Relaxed crystal structures

IrSiTe (P21/c), relaxed in r2SCAN+rVV10:
{"group": "P2_1/c", "cell": {"a": 6.336, "b": 6.275, "c": 6.347, "beta": 113.63}, "sites": [["Ir", "4e", 0.2888, 0.0156, 0.2943], ["Si", "4e", 0.3564, 0.3523, 0.1676], ["Te", "4e", 0.1598, 0.6194, 0.3586]]}

OsSiTe (Pmn21), relaxed in r2SCAN+rVV10:
{"group": "Pmn2_1", "cell": {"a": 3.098, "b": 5.655, "c": 6.39}, "sites": [["Os", "2a", 0, 0.271, 0], ["Si", "2a", 0, 0.4465, 0.3375], ["Te", "2a", 0, 0.0857, 0.6143]]}

OsSiTe (P21/c), relaxed in r2SCAN+rVV10:
{"group": "P2_1/c", "cell": {"a": 6.399, "b": 6.28, "c": 6.394, "beta": 115.34}, "sites": [["Os", "4e", 0.2981, 0.0052, 0.3079], ["Si", "4e", 0.3523, 0.3428, 0.1703], ["Te", "4e", 0.1518, 0.6099, 0.3536]]}

Re3Si4Te3 (Im-3m), relaxed in r2SCAN+rVV10:
{"group": "Im-3m", "cell": {"a": 8.983}, "sites": [["Re", "12e", 0.3345, 0, 0], ["Te", "12d", 0.25, 0, 0.5], ["Si", "16f", 0.1569, 0.1569, 0.1569]]}

IrSiTe (Fdd2), relaxed in r2SCAN+rVV10:
{"group": "Fdd2", "cell": {"a": 10.677, "b": 12.531, "c": 6.915}, "sites": [["Ir", "8a", 0, 0, 0.29], ["Ir", "8a", 0, 0, 0.7127], ["Si", "16b", 0.8483, 0.077, 0.4963], ["Te", "16b", 0.8454, 0.0566, 0.0051]]}

IrSiTe (P21/c), relaxed in r2SCAN+rVV10:
{"group": "P2_1/c", "cell": {"a": 6.905, "b": 5.349, "c": 7.143, "beta": 118.64}, "sites": [["Ir", "4e", 0.7059, -0.0072, -0.0074], ["Si", "4e", 0.5535, 0.6687, 0.1291], ["Te", "4e", 0.0705, 0.7158, 0.1318]]}

IrSiTe (C2/c), relaxed in r2SCAN+rVV10:
{"group": "C2/c", "cell": {"a": 10.647, "b": 6.929, "c": 12.541, "beta": 90.07}, "sites": [["Ir", "4e", 0, 0.2864, 0.25], ["Ir", "4e", 0, 0.7049, 0.25], ["Ir", "8f", 0.2524, 0.5396, 0.5084], ["Si", "8f", 0.8444, 0.4904, 0.3232], ["Si", "8f", 0.0984, 0.7375, 0.4225], ["Te", "8f", 0.849, -0.0009, 0.3096], ["Te", "8f", 0.0958, 0.2588, 0.4432]]}

Ir4Si3As2Te3 (P1), relaxed in r2SCAN+rVV10:
{"group": "P1", "cell": {"a": 6.314, "b": 6.276, "c": 12.914, "alpha": 82.1, "beta": 81.32, "gamma": 113.7}, "sites": [["Ir", "1a", 0.161, 0.161, 0.25], ["Ir", "1a", 0.5815, 0.5826, 0.2501], ["Ir", "1a", 0.542, 0.0338, 0.5069], ["Ir", "1a", 0.9551, 0.4692, 0.4974], ["Ir", "1a", 0.2958, 0.7845, 0.9931], ["Ir", "1a", 0.7049, 0.2083, 0.0009], ["Ir", "1a", 0.3392, 0.3443, 0.7572], ["Ir", "1a", 0.9127, 0.9091, 0.7426], ["Si", "1a", 0.1738, 0.4853, 0.327], ["Si", "1a", 0.5584, 0.25, 0.1733], ["Si", "1a", 0.6214, 0.432, 0.4247], ["Si", "1a", 0.8783, 0.0716, 0.5756], ["Si", "1a", 0.6092, 0.7992, 0.075], ["Si", "1a", 0.3776, 0.184, 0.9238], ["Te", "1a", 0.6937, 1, 0.3088], ["Te", "1a", 0.0588, 0.7489, 0.19], ["Te", "1a", 0.1358, 0.9431, 0.4433], ["Te", "1a", 0.361, 0.558, 0.5601], ["Te", "1a", 0.1243, 0.3159, 0.0562], ["Te", "1a", 0.881, 0.6852, 0.9395], ["As", "1a", 0.3361, 0.9987, 0.6874], ["As", "1a", 0.9149, 0.2535, 0.8131], ["As", "1a", 0.7877, 0.5065, 0.6877], ["As", "1a", 0.4638, 0.7475, 0.8109]]}

Ir4Si3As2Te3 (C2), relaxed in r2SCAN+rVV10:
{"group": "C2", "cell": {"a": 10.554, "b": 6.882, "c": 12.461, "beta": 90.4}, "sites": [["Ir", "2a", 0, 0.286, 0], ["Ir", "2a", 0, 0.704, 0], ["Ir", "2b", 0, 0.7129, 0.5], ["Ir", "2b", 0, 0.2943, 0.5], ["Ir", "4c", 0.2545, 0.5344, 0.2596], ["Ir", "4c", 0.2501, 0.9639, 0.2441], ["Si", "4c", 0.844, 0.4898, 0.0747], ["Si", "4c", 0.6565, 0.0082, 0.4277], ["Si", "4c", 0.4043, 0.7622, 0.3279], ["Te", "4c", 0.8479, -0.0017, 0.0605], ["Te", "4c", 0.6505, 0.4992, 0.441], ["Te", "4c", 0.0976, 0.2569, 0.1937], ["As", "4c", 0.0833, 0.7378, 0.1861], ["As", "4c", 0.3964, 0.2387, 0.3135]]}

Ir4Si3As2Te3 (Pc), relaxed in r2SCAN+rVV10:
{"group": "Pc", "cell": {"a": 6.237, "b": 6.227, "c": 11.485, "beta": 90.38}, "sites": [["Ir", "2a", 0.0114, 0.636, 0.8936], ["Ir", "2a", 0.5282, 0.3629, 0.1132], ["Ir", "2a", 1.003, 0.8646, 0.1092], ["Ir", "2a", 0.5056, 0.1233, 0.8956], ["Si", "2a", 0.8621, 0.5166, 0.0717], ["Si", "2a", 0.6671, 0.0142, 0.072], ["Si", "2a", 0.1637, 0.98, 0.9331], ["Te", "2a", 0.1271, 0.2558, 0.1769], ["Te", "2a", 0.4021, 0.7586, 0.1775], ["Te", "2a", 0.8985, 0.2415, 0.8283], ["As", "2a", 0.3807, 0.4941, 0.9279], ["As", "2a", 0.6333, 0.7457, 0.8268]]}

Ir4Si3As2Te3 (P-1), relaxed in r2SCAN+rVV10:
{"group": "P-1", "cell": {"a": 11.491, "b": 6.233, "c": 6.226, "alpha": 89.74, "beta": 90.25, "gamma": 90.42}, "sites": [["Ir", "2i", 0.8913, -0.0004, 0.8873], ["Ir", "2i", 0.8928, 0.4913, 0.374], ["Ir", "2i", 0.3935, 0.0099, 0.617], ["Ir", "2i", 0.3891, 0.4863, 0.114], ["Si", "2i", 0.9315, 0.151, 0.2307], ["Si", "2i", 0.4324, 0.3465, 0.7719], ["Si", "2i", 0.4298, 0.1505, 0.2671], ["Te", "2i", 0.826, 0.885, 0.4917], ["Te", "2i", 0.3266, 0.6102, 0.51], ["Te", "2i", 0.3249, 0.8863, 0.0063], ["As", "2i", 0.9243, 0.3673, 0.751], ["As", "2i", 0.8225, 0.6217, 0.9955]]}
